Relaxed structures from a DFT study of an adlayer of N(CH3)2 on N/Ti-terminated TiN(100)

They can include metastable forms and reference structures, such as a clean host or a free molecule. Learned potentials proposed many of the starting structures, and made any amorphous part.

A slab (C2H6N49Ti48), relaxed in rev-vdW-DF2 with the first 48 atoms held:
105
Lattice="10.7848 0 0 -4.148 9.9552 0 0 0 25" pbc="T T F"
N 0.01 0 6
Ti 2.084 0.415 6
N 4.158 0.83 6
Ti 6.232 1.244 6
N 8.306 1.659 6
Ti -0.405 2.074 6
N 1.669 2.489 6
Ti 3.743 2.904 6
N 5.817 3.318 6
Ti 7.891 3.733 6
N -0.82 4.148 6
Ti 1.254 4.563 6
N 3.328 4.978 6
Ti 5.402 5.392 6
N 7.476 5.807 6
Ti -1.234 6.222 6
N 0.84 6.637 6
Ti 2.914 7.052 6
N 4.988 7.466 6
Ti 7.062 7.881 6
N -1.649 8.296 6
Ti 0.425 8.711 6
N 2.499 9.126 6
Ti 4.573 9.54 6
Ti 0.01 0 8.115
N 2.084 0.415 8.115
Ti 4.158 0.83 8.115
N 6.232 1.244 8.115
Ti 8.306 1.659 8.115
N -0.405 2.074 8.115
Ti 1.669 2.489 8.115
N 3.743 2.904 8.115
Ti 5.817 3.318 8.115
N 7.891 3.733 8.115
Ti -0.82 4.148 8.115
N 1.254 4.563 8.115
Ti 3.328 4.978 8.115
N 5.402 5.392 8.115
Ti 7.476 5.807 8.115
N -1.234 6.222 8.115
Ti 0.84 6.637 8.115
N 2.914 7.052 8.115
Ti 4.988 7.466 8.115
N 7.062 7.881 8.115
Ti -1.649 8.296 8.115
N 0.425 8.711 8.115
Ti 2.499 9.126 8.115
N 4.573 9.54 8.115
N 0.015 0.001 10.245
Ti 2.119 0.425 10.221
Ti 6.195 1.234 10.223
N 8.3 1.658 10.245
Ti -0.395 2.081 10.221
N 1.673 2.486 10.243
Ti 3.747 2.868 10.221
N 5.818 3.319 10.243
Ti 7.899 3.739 10.223
N -0.818 4.147 10.24
Ti 1.251 4.551 10.221
N 3.329 4.972 10.245
Ti 5.405 5.4 10.223
N 7.477 5.807 10.243
Ti -1.236 6.213 10.223
N 0.839 6.643 10.245
Ti 2.917 7.062 10.22
N 4.986 7.467 10.24
Ti 7.056 7.876 10.223
N -1.65 8.295 10.243
Ti 0.42 8.749 10.223
N 2.495 9.128 10.243
Ti 4.564 9.533 10.22
N 4.157 0.83 10.265
Ti 8.314 1.661 12.231
Ti 1.67 2.488 12.239
Ti 5.819 3.318 12.234
Ti -0.817 4.146 12.237
Ti 3.328 4.986 12.23
Ti 7.477 5.807 12.238
Ti 0.841 6.628 12.231
Ti 4.985 7.468 12.236
Ti -1.648 8.295 12.234
Ti 2.497 9.127 12.235
Ti -4.146 9.952 12.23
N 2.069 0.406 12.357
N 6.247 1.25 12.359
N -0.405 2.071 12.387
N 3.745 2.921 12.358
N 7.891 3.731 12.388
N 1.257 4.564 12.387
N 5.401 5.392 12.387
N -1.233 6.223 12.388
N 2.911 7.051 12.386
N 7.061 7.882 12.387
N 0.426 8.695 12.359
N 4.572 9.543 12.386
Ti 4.149 0.836 12.546
N 4.154 0.83 14.516
H 5.13 2.68 14.762
H -1.324 9.171 14.761
C 4.953 1.735 15.306
C -0.516 9.695 15.303
H 5.95 1.314 15.569
H 0.258 8.936 15.556
H 3.199 0.097 16.26
H 4.449 2.001 16.258

A slab (C2H6N49Ti48), relaxed in rev-vdW-DF2 with the first 48 atoms held:
105
Lattice="10.7848 0 0 -4.148 9.9552 0 0 0 25" pbc="T T F"
N 0.01 0 6
Ti 2.084 0.415 6
N 4.158 0.83 6
Ti 6.232 1.244 6
N 8.306 1.659 6
Ti -0.405 2.074 6
N 1.669 2.489 6
Ti 3.743 2.904 6
N 5.817 3.318 6
Ti 7.891 3.733 6
N -0.82 4.148 6
Ti 1.254 4.563 6
N 3.328 4.978 6
Ti 5.402 5.392 6
N 7.476 5.807 6
Ti -1.234 6.222 6
N 0.84 6.637 6
Ti 2.914 7.052 6
N 4.988 7.466 6
Ti 7.062 7.881 6
N -1.649 8.296 6
Ti 0.425 8.711 6
N 2.499 9.126 6
Ti 4.573 9.54 6
Ti 0.01 0 8.115
N 2.084 0.415 8.115
Ti 4.158 0.83 8.115
N 6.232 1.244 8.115
Ti 8.306 1.659 8.115
N -0.405 2.074 8.115
Ti 1.669 2.489 8.115
N 3.743 2.904 8.115
Ti 5.817 3.318 8.115
N 7.891 3.733 8.115
Ti -0.82 4.148 8.115
N 1.254 4.563 8.115
Ti 3.328 4.978 8.115
N 5.402 5.392 8.115
Ti 7.476 5.807 8.115
N -1.234 6.222 8.115
Ti 0.84 6.637 8.115
N 2.914 7.052 8.115
Ti 4.988 7.466 8.115
N 7.062 7.881 8.115
Ti -1.649 8.296 8.115
N 0.425 8.711 8.115
Ti 2.499 9.126 8.115
N 4.573 9.54 8.115
Ti 2.087 0.422 10.223
N 4.158 0.829 10.243
Ti 6.23 1.236 10.223
N 8.305 1.665 10.245
Ti -0.402 2.085 10.22
N 1.668 2.49 10.24
Ti 3.737 2.898 10.223
N 5.816 3.317 10.243
Ti 7.886 3.771 10.223
N -0.824 4.15 10.242
Ti 1.245 4.556 10.22
N 3.333 4.979 10.245
Ti 5.437 5.402 10.221
Ti -1.271 6.212 10.224
N 0.834 6.635 10.245
Ti 2.923 7.058 10.221
N 4.991 7.464 10.243
Ti 7.066 7.846 10.221
N -1.649 8.297 10.243
Ti 0.432 8.716 10.223
N 2.501 9.124 10.24
Ti 4.57 9.529 10.221
N -4.137 9.95 10.245
N 7.476 5.807 10.265
Ti 0.01 0.008 12.23
Ti 4.158 0.829 12.238
Ti 8.307 1.651 12.23
Ti 1.667 2.49 12.236
Ti 5.819 3.317 12.234
Ti -0.822 4.149 12.235
Ti 3.321 4.974 12.23
Ti 0.848 6.639 12.231
Ti 4.988 7.466 12.239
Ti -1.647 8.295 12.234
Ti 2.501 9.124 12.237
N 2.083 0.415 12.387
N 6.234 1.245 12.388
N -0.407 2.073 12.386
N 3.743 2.904 12.387
N 7.892 3.716 12.358
N 1.254 4.565 12.386
N 5.387 5.384 12.357
N -1.22 6.227 12.36
N 2.914 7.048 12.387
N 7.064 7.898 12.358
N 0.425 8.709 12.388
N 4.576 9.541 12.387
Ti 7.466 5.813 12.545
N 7.469 5.801 14.516
H 6.12 4.202 14.756
H -2.322 7.641 14.772
C 6.937 4.712 15.298
C -2.505 6.693 15.309
H 7.703 3.942 15.542
H -1.51 6.261 15.562
H 6.512 5.068 16.259
H 7.783 6.954 16.266

A slab (C4H12N50Ti48), relaxed in rev-vdW-DF2 with the first 48 atoms held:
114
Lattice="10.7848 0 0 -4.148 9.9552 0 0 0 25" pbc="T T F"
N 0.01 0 6
Ti 2.084 0.415 6
N 4.158 0.83 6
Ti 6.232 1.244 6
N 8.306 1.659 6
Ti -0.405 2.074 6
N 1.669 2.489 6
Ti 3.743 2.904 6
N 5.817 3.318 6
Ti 7.891 3.733 6
N -0.82 4.148 6
Ti 1.254 4.563 6
N 3.328 4.978 6
Ti 5.402 5.392 6
N 7.476 5.807 6
Ti -1.234 6.222 6
N 0.84 6.637 6
Ti 2.914 7.052 6
N 4.988 7.466 6
Ti 7.062 7.881 6
N -1.649 8.296 6
Ti 0.425 8.711 6
N 2.499 9.126 6
Ti 4.573 9.54 6
Ti 0.01 0 8.115
N 2.084 0.415 8.115
Ti 4.158 0.83 8.115
N 6.232 1.244 8.115
Ti 8.306 1.659 8.115
N -0.405 2.074 8.115
Ti 1.669 2.489 8.115
N 3.743 2.904 8.115
Ti 5.817 3.318 8.115
N 7.891 3.733 8.115
Ti -0.82 4.148 8.115
N 1.254 4.563 8.115
Ti 3.328 4.978 8.115
N 5.402 5.392 8.115
Ti 7.476 5.807 8.115
N -1.234 6.222 8.115
Ti 0.84 6.637 8.115
N 2.914 7.052 8.115
Ti 4.988 7.466 8.115
N 7.062 7.881 8.115
Ti -1.649 8.296 8.115
N 0.425 8.711 8.115
Ti 2.499 9.126 8.115
N 4.573 9.54 8.115
Ti 2.05 0.411 10.219
N 4.151 0.828 10.242
Ti 6.235 1.246 10.22
N 8.307 1.658 10.244
Ti -0.405 2.074 10.229
N 1.668 2.49 10.244
Ti 3.74 2.902 10.22
N 5.824 3.32 10.242
Ti 7.926 3.737 10.218
Ti 1.217 4.554 10.223
N 3.322 4.976 10.244
Ti 5.409 5.392 10.221
N 7.478 5.812 10.243
Ti -1.232 6.191 10.221
N 0.838 6.636 10.242
Ti 2.913 7.051 10.222
N 4.989 7.467 10.242
Ti 7.059 7.912 10.221
N -1.651 8.291 10.243
Ti 0.418 8.711 10.221
N 2.505 9.127 10.244
Ti 4.61 9.549 10.223
N 0.009 0.006 10.262
N -0.819 4.142 10.261
Ti 4.166 0.833 12.229
Ti 8.302 1.657 12.236
Ti 1.673 2.491 12.236
Ti 5.809 3.315 12.229
Ti 3.335 4.981 12.23
Ti 7.475 5.8 12.229
Ti 0.84 6.637 12.232
Ti 4.987 7.466 12.232
Ti -1.648 8.303 12.229
Ti 2.492 9.122 12.23
N -0.405 2.074 12.336
N 2.099 0.414 12.359
N 6.233 1.243 12.386
N 3.743 2.904 12.386
N 7.876 3.734 12.359
N 1.268 4.566 12.357
N 5.402 5.393 12.385
N -1.238 6.235 12.355
N 2.914 7.052 12.386
N 7.065 7.868 12.355
N 0.425 8.71 12.385
N 4.558 9.537 12.356
Ti 0.016 0.005 12.546
Ti -0.826 4.143 12.546
N -0.798 4.158 14.514
N 6.622 9.944 14.514
H 9.184 1.352 14.775
H 0.79 2.797 14.776
H 8.135 5.124 14.787
H -2.315 8.971 14.789
C 9.646 0.482 15.276
C 0.326 3.666 15.277
C -1.685 4.978 15.305
C -3.28 9.121 15.306
H 1.114 4.437 15.425
H 4.708 9.668 15.423
H -1.267 5.988 15.515
H 7.084 8.112 15.515
H 9.959 0.828 16.282
H 0.012 3.319 16.282
H 8.874 4.506 16.283
H -3.053 9.591 16.284

A slab (C4H12N50Ti48), relaxed in rev-vdW-DF2 with the first 48 atoms held:
114
Lattice="10.7848 0 0 -4.148 9.9552 0 0 0 25" pbc="T T F"
N 0.01 0 6
Ti 2.084 0.415 6
N 4.158 0.83 6
Ti 6.232 1.244 6
N 8.306 1.659 6
Ti -0.405 2.074 6
N 1.669 2.489 6
Ti 3.743 2.904 6
N 5.817 3.318 6
Ti 7.891 3.733 6
N -0.82 4.148 6
Ti 1.254 4.563 6
N 3.328 4.978 6
Ti 5.402 5.392 6
N 7.476 5.807 6
Ti -1.234 6.222 6
N 0.84 6.637 6
Ti 2.914 7.052 6
N 4.988 7.466 6
Ti 7.062 7.881 6
N -1.649 8.296 6
Ti 0.425 8.711 6
N 2.499 9.126 6
Ti 4.573 9.54 6
Ti 0.01 0 8.115
N 2.084 0.415 8.115
Ti 4.158 0.83 8.115
N 6.232 1.244 8.115
Ti 8.306 1.659 8.115
N -0.405 2.074 8.115
Ti 1.669 2.489 8.115
N 3.743 2.904 8.115
Ti 5.817 3.318 8.115
N 7.891 3.733 8.115
Ti -0.82 4.148 8.115
N 1.254 4.563 8.115
Ti 3.328 4.978 8.115
N 5.402 5.392 8.115
Ti 7.476 5.807 8.115
N -1.234 6.222 8.115
Ti 0.84 6.637 8.115
N 2.914 7.052 8.115
Ti 4.988 7.466 8.115
N 7.062 7.881 8.115
Ti -1.649 8.296 8.115
N 0.425 8.711 8.115
Ti 2.499 9.126 8.115
N 4.573 9.54 8.115
N 0.008 0.003 10.244
Ti 2.081 0.413 10.22
N 4.166 0.83 10.242
Ti 6.271 1.244 10.221
Ti -0.442 2.07 10.222
N 1.663 2.487 10.245
Ti 3.751 2.903 10.219
N 5.819 3.322 10.244
Ti 7.898 3.704 10.223
N -0.82 4.149 10.242
Ti 1.254 4.563 10.223
N 3.329 4.977 10.242
Ti 5.396 5.421 10.223
N 7.474 5.803 10.244
Ti -1.242 6.223 10.219
N 0.845 6.638 10.245
Ti 2.951 7.055 10.222
Ti 7.023 7.881 10.221
N -1.657 8.295 10.242
Ti 0.428 8.713 10.22
N 2.501 9.122 10.244
Ti 4.573 9.54 10.23
N 8.307 1.654 10.262
N 4.986 7.472 10.262
Ti 0.014 0 12.236
Ti 4.151 0.827 12.23
Ti 1.677 2.492 12.231
Ti 5.819 3.309 12.228
Ti -0.822 4.151 12.234
Ti 3.331 4.975 12.234
Ti 7.474 5.817 12.228
Ti 0.832 6.634 12.231
Ti -1.642 8.299 12.23
Ti 2.494 9.125 12.236
N 4.573 9.54 12.336
N 2.083 0.416 12.386
N 6.219 1.24 12.355
N -0.391 2.082 12.361
N 3.745 2.903 12.385
N 7.888 3.747 12.356
N 1.254 4.563 12.385
N 5.406 5.378 12.356
N -1.237 6.223 12.385
N 2.9 7.043 12.361
N 7.075 7.885 12.355
N 0.425 8.71 12.386
Ti 8.314 1.656 12.547
Ti 4.979 7.47 12.547
N 8.279 1.658 14.514
N 5.015 7.466 14.514
H -1.17 3.262 14.789
H 3.673 5.867 14.788
H 5.971 9.328 14.776
H 3.185 9.746 14.773
C 7.43 0.771 15.277
C 8.782 2.753 15.308
C 4.508 6.372 15.307
C 5.869 8.348 15.278
H 6.406 1.18 15.428
H 6.89 7.933 15.428
H 8.007 3.523 15.522
H 5.28 5.598 15.52
H 7.854 0.568 16.281
H 9.175 2.402 16.284
H 4.117 6.723 16.283
H 5.445 8.551 16.282

A slab (C4H12N50Ti48), relaxed in rev-vdW-DF2 with the first 48 atoms held:
114
Lattice="10.7848 0 0 -4.148 9.9552 0 0 0 25" pbc="T T F"
N 0.01 0 6
Ti 2.084 0.415 6
N 4.158 0.83 6
Ti 6.232 1.244 6
N 8.306 1.659 6
Ti -0.405 2.074 6
N 1.669 2.489 6
Ti 3.743 2.904 6
N 5.817 3.318 6
Ti 7.891 3.733 6
N -0.82 4.148 6
Ti 1.254 4.563 6
N 3.328 4.978 6
Ti 5.402 5.392 6
N 7.476 5.807 6
Ti -1.234 6.222 6
N 0.84 6.637 6
Ti 2.914 7.052 6
N 4.988 7.466 6
Ti 7.062 7.881 6
N -1.649 8.296 6
Ti 0.425 8.711 6
N 2.499 9.126 6
Ti 4.573 9.54 6
Ti 0.01 0 8.115
N 2.084 0.415 8.115
Ti 4.158 0.83 8.115
N 6.232 1.244 8.115
Ti 8.306 1.659 8.115
N -0.405 2.074 8.115
Ti 1.669 2.489 8.115
N 3.743 2.904 8.115
Ti 5.817 3.318 8.115
N 7.891 3.733 8.115
Ti -0.82 4.148 8.115
N 1.254 4.563 8.115
Ti 3.328 4.978 8.115
N 5.402 5.392 8.115
Ti 7.476 5.807 8.115
N -1.234 6.222 8.115
Ti 0.84 6.637 8.115
N 2.914 7.052 8.115
Ti 4.988 7.466 8.115
N 7.062 7.881 8.115
Ti -1.649 8.296 8.115
N 0.425 8.711 8.115
Ti 2.499 9.126 8.115
N 4.573 9.54 8.115
Ti 2.093 0.426 10.221
N 4.163 0.827 10.243
Ti 6.237 1.202 10.222
N 8.306 1.665 10.245
Ti -0.398 2.087 10.221
N 1.669 2.489 10.237
Ti 3.737 2.891 10.221
N 5.817 3.313 10.245
Ti 7.886 3.776 10.222
N -0.824 4.151 10.243
Ti 1.245 4.552 10.221
N 3.332 4.983 10.247
Ti 5.437 5.41 10.218
Ti -1.276 6.21 10.222
N 0.834 6.635 10.245
Ti 2.916 7.09 10.219
N 4.988 7.466 10.244
Ti 7.059 7.842 10.218
N -1.644 8.298 10.245
Ti 0.466 8.722 10.222
Ti 4.538 9.523 10.218
N -4.142 9.949 10.247
N 7.474 5.809 10.265
N 2.501 9.124 10.265
Ti 0.018 0.012 12.223
Ti 4.159 0.829 12.235
Ti 8.306 1.653 12.227
Ti 1.669 2.489 12.235
Ti 5.817 3.324 12.227
Ti -0.821 4.149 12.235
Ti 3.32 4.965 12.223
Ti 0.846 6.639 12.228
Ti 4.987 7.466 12.24
Ti -1.655 8.294 12.228
N 2.084 0.413 12.385
N 6.232 1.261 12.357
N -0.407 2.073 12.385
N 3.745 2.905 12.385
N 7.891 3.716 12.357
N 1.254 4.565 12.385
N 5.386 5.384 12.356
N -1.22 6.228 12.358
N 2.912 7.033 12.357
N 7.063 7.9 12.357
N 0.41 8.705 12.358
N 4.589 9.549 12.357
Ti 7.465 5.814 12.546
Ti 2.51 9.119 12.546
N 7.478 5.797 14.515
N 2.495 9.133 14.515
H 7.983 0.787 14.758
H 6.132 4.194 14.752
H 1.492 7.297 14.766
H -2.297 7.629 14.771
C 7.174 0.267 15.301
C 6.942 4.71 15.299
C -2.49 6.684 15.309
C 1.683 8.241 15.307
H 6.404 1.03 15.556
H 7.708 3.944 15.554
H -1.5 6.244 15.567
H 0.692 8.678 15.566
H 6.507 5.07 16.253
H 7.797 6.952 16.263
H 2.182 7.972 16.26
H 3.46 9.862 16.256

A slab (C4H12N50Ti48), relaxed in rev-vdW-DF2 with the first 48 atoms held:
114
Lattice="10.7848 0 0 -4.148 9.9552 0 0 0 25" pbc="T T F"
N 0.01 0 6
Ti 2.084 0.415 6
N 4.158 0.83 6
Ti 6.232 1.244 6
N 8.306 1.659 6
Ti -0.405 2.074 6
N 1.669 2.489 6
Ti 3.743 2.904 6
N 5.817 3.318 6
Ti 7.891 3.733 6
N -0.82 4.148 6
Ti 1.254 4.563 6
N 3.328 4.978 6
Ti 5.402 5.392 6
N 7.476 5.807 6
Ti -1.234 6.222 6
N 0.84 6.637 6
Ti 2.914 7.052 6
N 4.988 7.466 6
Ti 7.062 7.881 6
N -1.649 8.296 6
Ti 0.425 8.711 6
N 2.499 9.126 6
Ti 4.573 9.54 6
Ti 0.01 0 8.115
N 2.084 0.415 8.115
Ti 4.158 0.83 8.115
N 6.232 1.244 8.115
Ti 8.306 1.659 8.115
N -0.405 2.074 8.115
Ti 1.669 2.489 8.115
N 3.743 2.904 8.115
Ti 5.817 3.318 8.115
N 7.891 3.733 8.115
Ti -0.82 4.148 8.115
N 1.254 4.563 8.115
Ti 3.328 4.978 8.115
N 5.402 5.392 8.115
Ti 7.476 5.807 8.115
N -1.234 6.222 8.115
Ti 0.84 6.637 8.115
N 2.914 7.052 8.115
Ti 4.988 7.466 8.115
N 7.062 7.881 8.115
Ti -1.649 8.296 8.115
N 0.425 8.711 8.115
Ti 2.499 9.126 8.115
N 4.573 9.54 8.115
Ti 2.089 0.37 10.217
N 4.16 0.824 10.246
Ti 6.238 1.254 10.225
N 8.307 1.659 10.24
Ti -0.41 2.061 10.22
N 1.669 2.489 10.245
Ti 3.748 2.917 10.22
N 5.816 3.319 10.24
Ti 7.885 3.724 10.225
N -0.821 4.154 10.246
Ti 1.25 4.607 10.217
N 3.324 4.981 10.238
Ti 5.392 5.383 10.22
N 7.482 5.808 10.246
Ti -1.208 6.261 10.226
Ti 2.87 7.039 10.218
N 4.987 7.466 10.245
Ti 7.105 7.894 10.218
Ti 0.398 8.672 10.226
N 2.493 9.125 10.246
Ti 4.583 9.55 10.22
N -4.133 9.952 10.238
N 0.835 6.64 10.269
N -1.645 8.293 10.269
Ti 0.007 0.002 12.229
Ti 4.159 0.839 12.23
Ti 8.307 1.658 12.237
Ti 1.669 2.489 12.222
Ti 5.816 3.319 12.237
Ti -0.821 4.138 12.23
Ti 3.331 4.976 12.23
Ti 7.468 5.802 12.23
Ti 4.987 7.466 12.222
Ti 2.507 9.131 12.23
N 2.083 0.437 12.343
N 1.255 4.54 12.343
N 2.933 7.059 12.346
N 7.042 7.874 12.346
N 6.232 1.244 12.387
N -0.402 2.076 12.387
N 3.74 2.902 12.387
N 7.891 3.733 12.387
N 5.403 5.396 12.387
N -1.248 6.202 12.361
N 0.438 8.731 12.361
N 4.572 9.537 12.387
Ti 0.849 6.63 12.544
Ti -1.659 8.303 12.544
N 0.951 6.546 14.502
N -1.764 8.388 14.503
H 3.77 0 14.75
H -0.437 4.981 14.747
H 8.004 6.563 14.778
H 1.97 8.37 14.776
C 0.41 5.455 15.274
C 1.782 7.415 15.298
C -2.597 7.52 15.297
C -1.227 9.481 15.274
H 2.169 0.323 15.476
H 1.16 4.658 15.481
H 2.776 6.968 15.532
H 7.192 7.966 15.525
H 0.022 5.802 16.253
H -2.12 7.273 16.267
H 1.3 7.666 16.265
H -0.842 9.137 16.256

A slab (C6H18N51Ti48), relaxed in rev-vdW-DF2 with the first 48 atoms held:
123
Lattice="10.7848 0 0 -4.148 9.9552 0 0 0 25" pbc="T T F"
N 0.01 0 6
Ti 2.084 0.415 6
N 4.158 0.83 6
Ti 6.232 1.244 6
N 8.306 1.659 6
Ti -0.405 2.074 6
N 1.669 2.489 6
Ti 3.743 2.904 6
N 5.817 3.318 6
Ti 7.891 3.733 6
N -0.82 4.148 6
Ti 1.254 4.563 6
N 3.328 4.978 6
Ti 5.402 5.392 6
N 7.476 5.807 6
Ti -1.234 6.222 6
N 0.84 6.637 6
Ti 2.914 7.052 6
N 4.988 7.466 6
Ti 7.062 7.881 6
N -1.649 8.296 6
Ti 0.425 8.711 6
N 2.499 9.126 6
Ti 4.573 9.54 6
Ti 0.01 0 8.115
N 2.084 0.415 8.115
Ti 4.158 0.83 8.115
N 6.232 1.244 8.115
Ti 8.306 1.659 8.115
N -0.405 2.074 8.115
Ti 1.669 2.489 8.115
N 3.743 2.904 8.115
Ti 5.817 3.318 8.115
N 7.891 3.733 8.115
Ti -0.82 4.148 8.115
N 1.254 4.563 8.115
Ti 3.328 4.978 8.115
N 5.402 5.392 8.115
Ti 7.476 5.807 8.115
N -1.234 6.222 8.115
Ti 0.84 6.637 8.115
N 2.914 7.052 8.115
Ti 4.988 7.466 8.115
N 7.062 7.881 8.115
Ti -1.649 8.296 8.115
N 0.425 8.711 8.115
Ti 2.499 9.126 8.115
N 4.573 9.54 8.115
Ti 2.043 0.407 10.218
N 4.153 0.829 10.243
Ti 6.234 1.288 10.219
N 8.306 1.659 10.245
Ti -0.413 2.073 10.227
N 1.674 2.491 10.245
Ti 3.776 2.918 10.22
Ti 7.892 3.724 10.226
Ti 1.223 4.559 10.221
N 3.323 4.975 10.242
Ti 5.41 5.353 10.216
N 7.477 5.812 10.245
Ti -1.226 6.191 10.222
N 0.838 6.635 10.24
Ti 2.91 7.041 10.22
N 4.989 7.462 10.243
Ti 7.062 7.917 10.219
N -1.65 8.29 10.241
Ti 0.416 8.704 10.221
N 2.504 9.134 10.246
Ti 4.614 9.559 10.22
N 0.008 0.007 10.262
N 5.824 3.319 10.26
N -0.824 4.142 10.259
Ti 4.166 0.831 12.223
Ti 8.303 1.655 12.235
Ti 1.665 2.488 12.227
Ti 3.333 4.983 12.228
Ti 7.476 5.803 12.226
Ti 0.84 6.638 12.231
Ti 4.986 7.474 12.223
Ti -1.646 8.301 12.228
Ti 2.491 9.114 12.224
N -0.403 2.074 12.342
N 3.727 2.901 12.349
N 7.888 3.736 12.34
N 5.395 5.411 12.35
N 7.066 7.862 12.344
N 2.101 0.416 12.351
N 6.234 1.232 12.361
N 1.267 4.562 12.353
N -1.239 6.231 12.356
N 2.915 7.054 12.384
N 0.426 8.713 12.384
N 4.562 9.538 12.364
Ti 5.813 3.33 12.546
Ti -0.822 4.146 12.554
Ti -4.126 9.954 12.551
N 5.751 3.35 14.512
N -0.794 4.167 14.518
N -4.055 9.862 14.516
H 4.126 4.675 14.729
H -2.122 9.032 14.677
H 7.642 2.497 14.829
H 0.751 2.755 14.775
H 8.172 5.197 14.806
H 9.144 1.038 14.868
C -3.078 9.078 15.233
C 6.653 2.557 15.314
C 0.309 3.631 15.283
C 4.625 3.845 15.265
C -1.637 5.042 15.301
C 9.769 0.28 15.362
H 1.118 4.378 15.447
H 7.372 8.031 15.41
H 6.287 1.518 15.479
H 3.852 3.066 15.453
H -1.18 6.044 15.465
H 4.964 9.371 15.613
H -2.845 9.521 16.223
H 10.116 0.716 16.321
H 6.814 3.011 16.313
H -0.025 3.283 16.282
H 4.939 4.245 16.25
H -1.85 4.61 16.299

A slab (C6H18N51Ti48), relaxed in rev-vdW-DF2 with the first 48 atoms held:
123
Lattice="10.7848 0 0 -4.148 9.9552 0 0 0 25" pbc="T T F"
N 0.01 0 6
Ti 2.084 0.415 6
N 4.158 0.83 6
Ti 6.232 1.244 6
N 8.306 1.659 6
Ti -0.405 2.074 6
N 1.669 2.489 6
Ti 3.743 2.904 6
N 5.817 3.318 6
Ti 7.891 3.733 6
N -0.82 4.148 6
Ti 1.254 4.563 6
N 3.328 4.978 6
Ti 5.402 5.392 6
N 7.476 5.807 6
Ti -1.234 6.222 6
N 0.84 6.637 6
Ti 2.914 7.052 6
N 4.988 7.466 6
Ti 7.062 7.881 6
N -1.649 8.296 6
Ti 0.425 8.711 6
N 2.499 9.126 6
Ti 4.573 9.54 6
Ti 0.01 0 8.115
N 2.084 0.415 8.115
Ti 4.158 0.83 8.115
N 6.232 1.244 8.115
Ti 8.306 1.659 8.115
N -0.405 2.074 8.115
Ti 1.669 2.489 8.115
N 3.743 2.904 8.115
Ti 5.817 3.318 8.115
N 7.891 3.733 8.115
Ti -0.82 4.148 8.115
N 1.254 4.563 8.115
Ti 3.328 4.978 8.115
N 5.402 5.392 8.115
Ti 7.476 5.807 8.115
N -1.234 6.222 8.115
Ti 0.84 6.637 8.115
N 2.914 7.052 8.115
Ti 4.988 7.466 8.115
N 7.062 7.881 8.115
Ti -1.649 8.296 8.115
N 0.425 8.711 8.115
Ti 2.499 9.126 8.115
N 4.573 9.54 8.115
Ti 2.044 0.407 10.217
N 4.153 0.829 10.243
Ti 6.234 1.288 10.22
N 8.306 1.659 10.245
Ti -0.414 2.072 10.227
N 1.674 2.491 10.245
Ti 3.776 2.918 10.22
Ti 7.893 3.724 10.226
Ti 1.222 4.559 10.221
N 3.323 4.975 10.242
Ti 5.411 5.353 10.216
N 7.477 5.812 10.245
Ti -1.226 6.191 10.222
N 0.838 6.635 10.24
Ti 2.91 7.041 10.22
N 4.989 7.462 10.243
Ti 7.062 7.917 10.22
N -1.65 8.29 10.241
Ti 0.416 8.704 10.221
N 2.504 9.134 10.246
Ti 4.613 9.559 10.22
N 0.008 0.007 10.261
N 5.824 3.319 10.26
N -0.824 4.142 10.259
Ti 4.166 0.831 12.223
Ti 8.303 1.655 12.236
Ti 1.665 2.487 12.227
Ti 3.333 4.983 12.228
Ti 7.476 5.803 12.227
Ti 0.84 6.637 12.231
Ti 4.986 7.474 12.223
Ti -1.646 8.301 12.228
Ti 2.491 9.113 12.224
N -0.402 2.073 12.342
N 3.726 2.901 12.348
N 7.888 3.736 12.342
N 5.395 5.411 12.35
N 7.066 7.863 12.345
N 2.103 0.416 12.35
N 6.234 1.232 12.362
N 1.266 4.562 12.354
N -1.239 6.231 12.355
N 2.915 7.054 12.384
N 0.426 8.713 12.384
N 4.561 9.537 12.363
Ti 0.023 -0.001 12.548
Ti 5.812 3.33 12.547
Ti -0.821 4.145 12.553
N 5.736 3.353 14.512
N -0.794 4.168 14.518
N -4.061 9.875 14.514
H 4.129 4.703 14.717
H -2.157 8.987 14.694
H 7.602 2.456 14.843
H 0.777 2.785 14.779
H 8.155 5.166 14.803
H 9.226 1.175 14.859
C -3.116 9.062 15.24
C 9.772 0.351 15.344
C 6.615 2.545 15.324
C 0.32 3.656 15.284
C 4.609 3.863 15.255
C -1.652 5.029 15.299
H 3.823 3.095 15.433
H 1.117 4.416 15.441
H 7.303 8.024 15.413
H 6.223 1.517 15.495
H -1.212 6.039 15.463
H 4.893 9.491 15.549
H 4.918 4.256 16.245
H -2.881 9.498 16.232
H 10.125 0.729 16.324
H 6.784 3.003 16.32
H -0.005 3.307 16.285
H -1.859 4.595 16.298
